Relaxed surfaces of LiMgNa3S3O12 (Ia-3)

Miller indices refer to the conventional cell with roughly a = 12.0 Å. A slab's termination, or an adsorbate's site, needn't be the most stable one. Unless it was free, the lattice is the bulk crystal's, which may come from another functional.

A (201) slab (16 Li, 16 Mg, 48 Na, 192 O and 48 S atoms), relaxed in r2SCAN with the first 160 atoms held:
320
Lattice="11.9951 0 0 0 26.8218 0 0 0 28.7678" pbc="T T F"
O 11.432 3.29 11.942
O 0.563 16.7 11.942
Na 5.998 2.071 12.04
O 3.542 2.639 11.97
O 10.042 6.273 11.983
Na 5.998 15.482 12.04
O 8.453 16.05 11.97
O 1.953 19.684 11.983
S 0 8.762 12.068
O 9.473 13.251 12.143
S 0 22.173 12.068
O 2.522 26.662 12.143
S 0 1.966 12.249
Li 0 5.364 12.159
Li 5.998 5.364 12.159
O 9.473 10.888 12.175
Na 1.366 12.07 12.159
S 4.397 12.07 12.159
Na 7.364 12.07 12.159
S 10.394 12.07 12.159
S 0 15.377 12.249
Li 0 18.775 12.159
Li 5.998 18.775 12.159
O 2.522 24.299 12.175
S 1.601 25.481 12.159
Na 4.631 25.481 12.159
S 7.598 25.481 12.159
Na 10.629 25.481 12.159
O 1.953 4.456 12.335
O 8.453 8.09 12.348
Na 5.998 8.657 12.278
O 10.042 17.867 12.335
O 3.542 21.5 12.348
Na 5.998 22.068 12.278
O 0.563 7.439 12.376
O 11.432 20.85 12.376
O 10.945 1.069 12.831
Na 2.999 6.586 12.77
O 3.542 8.942 12.774
O 5.264 11.098 12.842
O 1.05 14.48 12.831
Na 8.996 19.997 12.77
O 8.453 22.353 12.774
O 6.731 24.509 12.842
S 8.996 6.796 12.875
S 2.999 20.207 12.875
O 7.95 5.769 12.991
O 4.045 19.18 12.991
O 3.475 12.766 13.114
O 8.52 26.177 13.114
O 1.05 2.04 13.316
O 11.432 9.31 13.311
O 11.261 12.106 13.346
O 10.945 15.451 13.316
O 0.563 22.721 13.311
O 0.734 25.517 13.346
Mg 2.999 1.341 13.5
Mg 8.996 1.341 13.5
Mg 2.999 14.752 13.5
Mg 8.996 14.752 13.5
O 4.948 0.642 13.684
O 5.264 3.987 13.653
O 5.434 6.783 13.689
O 7.047 14.053 13.684
O 6.731 17.398 13.653
O 6.561 20.194 13.689
O 9.473 3.327 13.886
O 2.522 16.738 13.886
O 1.953 10.324 14.009
O 10.042 23.735 14.009
S 2.999 9.297 14.125
S 8.996 22.708 14.125
O 7.047 1.614 14.169
O 11.261 4.995 14.157
O 9.539 7.151 14.226
Na 8.996 9.507 14.23
O 4.948 15.024 14.169
O 0.734 18.406 14.157
O 2.456 20.562 14.226
Na 2.999 22.918 14.23
O 6.561 8.654 14.624
O 5.434 22.065 14.624
Na 0 7.436 14.722
O 2.456 8.004 14.652
O 7.95 11.637 14.665
Na 0 20.846 14.722
O 9.539 21.414 14.652
O 4.045 25.048 14.665
S 5.998 0.716 14.751
Na 1.366 4.023 14.841
S 4.397 4.023 14.841
Na 7.364 4.023 14.841
S 10.394 4.023 14.841
O 3.475 5.205 14.825
Li 0 10.729 14.841
Li 5.998 10.729 14.841
S 5.998 14.127 14.751
S 1.601 17.434 14.841
Na 4.631 17.434 14.841
S 7.598 17.434 14.841
Na 10.629 17.434 14.841
O 8.52 18.616 14.825
Li 0 24.14 14.841
Li 5.998 24.14 14.841
O 3.475 2.842 14.857
S 5.998 7.331 14.932
O 8.52 16.253 14.857
S 5.998 20.742 14.932
O 2.456 0.043 15.03
Na 0 0.611 14.96
O 4.045 9.82 15.017
O 9.539 13.454 15.03
Na 0 14.022 14.96
O 7.95 23.231 15.017
O 5.434 12.803 15.058
O 6.561 26.214 15.058
O 9.539 0.896 15.457
O 11.261 3.051 15.525
O 7.047 6.433 15.513
Na 2.999 11.951 15.452
O 2.456 14.307 15.457
O 0.734 16.462 15.525
O 4.948 19.844 15.513
Na 8.996 25.361 15.452
S 8.996 12.16 15.557
S 2.999 25.571 15.557
O 10.042 11.133 15.673
O 1.953 24.544 15.673
O 9.473 4.719 15.796
O 2.522 18.13 15.796
O 5.434 1.264 15.993
O 5.264 4.059 16.029
O 4.948 7.404 15.999
O 6.561 14.675 15.993
O 6.731 17.47 16.029
O 7.047 20.815 15.999
Mg 2.999 6.705 16.182
Mg 8.996 6.705 16.182
Mg 2.999 20.116 16.182
Mg 8.996 20.116 16.182
O 0.734 9.351 16.336
O 11.261 22.762 16.336
O 1.05 6.007 16.366
O 0.563 12.147 16.371
O 10.945 19.417 16.366
O 11.432 25.558 16.371
O 8.52 8.692 16.568
O 3.475 22.103 16.568
O 7.95 2.278 16.691
O 4.045 15.689 16.691
S 8.996 1.251 16.807
O 6.731 10.359 16.84
S 2.999 14.661 16.807
O 5.264 23.77 16.84
Na 2.999 1.46 16.912
O 10.945 6.978 16.851
O 8.453 12.515 16.908
Na 8.996 14.871 16.912
O 1.05 20.389 16.851
O 3.542 25.926 16.908
O 9.1 11.412 7.069
O 2.895 24.823 7.069
Li 8.263 9.706 7.666
Li 3.733 23.116 7.666
O 2.409 6.237 8.299
O 6.824 6.388 8.292
O 6.568 9.289 8.336
O 11.143 12.037 8.287
O 9.586 19.648 8.299
O 5.171 19.798 8.292
O 5.427 22.7 8.336
O 0.852 25.447 8.287
S 9.699 11.693 8.372
S 2.296 25.104 8.372
O 0.769 7.994 8.765
O 11.226 21.405 8.765
Na 4.624 6.622 9.119
O 9.593 10.345 9.109
O 8.978 12.719 9.127
Na 7.371 20.033 9.119
O 2.403 23.756 9.109
O 3.017 26.13 9.127
O 7.954 1.566 9.238
O 5.598 11.301 9.183
Na 4.116 12.781 9.217
O 4.041 14.977 9.238
O 6.397 24.712 9.183
Na 7.879 26.192 9.217
S 1.588 6.889 9.303
Na 11.873 10.002 9.293
S 10.407 20.3 9.303
Na 0.122 23.412 9.293
S 7.549 6.49 9.546
O 8.472 7.702 9.529
S 6.01 9.953 9.503
S 4.446 19.901 9.546
O 3.523 21.113 9.529
S 5.986 23.364 9.503
Na 0.189 3.621 9.638
Na 11.806 17.032 9.638
O 10.022 2.754 9.691
Na 10.538 6.764 9.666
O 1.973 16.165 9.691
Na 1.458 20.174 9.666
O 8.425 5.331 9.791
Li 0.116 13.329 9.777
O 3.57 18.741 9.791
Li 11.879 26.74 9.777
O 0.654 5.913 9.959
O 4.845 9.137 10.023
O 11.342 19.324 9.959
O 7.15 22.548 10.023
O 9.871 0.369 10.118
S 9.121 1.676 10.103
O 2.424 3.568 10.097
O 2.124 13.78 10.118
S 2.874 15.087 10.103
O 9.571 16.979 10.097
Na 2.73 1.226 10.17
Na 9.265 14.637 10.17
O 2.538 7.468 10.346
O 9.457 20.879 10.346
O 7.017 10.001 10.636
O 4.978 23.412 10.636
O 6.552 6.629 10.663
Mg 8.95 9.301 10.74
O 5.443 20.04 10.663
Mg 3.045 22.712 10.74
Mg 3.039 9.334 10.932
Mg 8.956 22.745 10.932
O 0.537 1.4 10.998
O 10.938 8.684 11.021
O 11.262 12.036 10.973
O 11.458 14.811 10.998
O 1.057 22.095 11.021
O 0.733 25.447 10.973
O 3.484 11.354 11.201
O 8.511 24.765 11.201
O 4.091 4.9 11.269
O 7.904 18.311 11.269
S 2.985 3.927 11.404
S 9.01 17.338 11.404
O 8.608 1.971 11.515
Na 9.253 4.165 11.53
O 1.052 9.664 11.47
O 5.217 13.06 11.455
O 3.387 15.382 11.515
Na 2.742 17.576 11.53
O 10.943 23.075 11.47
O 6.778 26.471 11.455
Li 5.66 2.677 17.216
Li 6.335 16.088 17.216
O 1.998 3.439 17.309
Na 5.994 12.662 17.256
O 3.617 13.403 17.334
O 9.997 16.85 17.309
Na 6.001 26.073 17.256
O 8.378 26.813 17.334
O 0.588 0.607 17.402
O 2.634 8.273 17.437
Na 4.629 9.419 17.362
O 2.609 10.637 17.356
O 11.407 14.018 17.402
O 9.361 21.684 17.437
Na 7.366 22.83 17.362
O 9.386 24.048 17.356
Li 0.153 2.874 17.453
S 0.039 6.107 17.48
S 7.56 9.334 17.52
S 1.692 9.433 17.478
Li 11.842 16.285 17.453
S 11.956 19.518 17.48
S 4.435 22.745 17.52
S 10.303 22.844 17.478
O 10.046 1.726 17.7
O 11.453 4.769 17.746
O 3.497 5.322 17.743
S 11.982 12.67 17.659
O 1.949 15.137 17.7
O 0.542 18.18 17.746
O 8.498 18.733 17.743
S 0.013 26.081 17.659
Na 10.85 9.348 17.813
Na 1.145 22.759 17.813
Na 9.49 3.821 18.025
Na 5.433 6.379 18.041
Na 2.505 17.232 18.025
Na 6.562 19.79 18.041
O 6.722 8.304 18.14
O 5.273 21.715 18.14
O 10.855 11.828 18.222
O 1.14 25.239 18.222
O 4.152 3.03 18.278
S 3.002 4.002 18.287
O 7.843 16.44 18.278
S 8.994 17.413 18.287
O 8.436 9.967 18.555
O 3.559 23.378 18.555
O 0.536 6.731 18.661
O 0.978 9.542 18.733
Mg 8.777 11.861 18.707
Mg 3.012 12.107 18.729
O 1.057 12.692 18.681
O 11.46 20.142 18.661
O 11.017 22.953 18.733
Mg 3.218 25.272 18.707
Mg 8.983 25.518 18.729
O 10.938 26.103 18.681
O 4.883 11.145 18.845
O 7.112 24.556 18.845
O 6.901 12.457 19.322
O 5.094 25.867 19.322
O 2.447 4.146 19.599
O 9.548 17.557 19.599
S 5.588 11.948 19.944
S 6.407 25.358 19.944
O 4.639 13.073 20.114
O 7.356 26.484 20.114
O 5.869 11.167 21.106
O 6.126 24.578 21.106
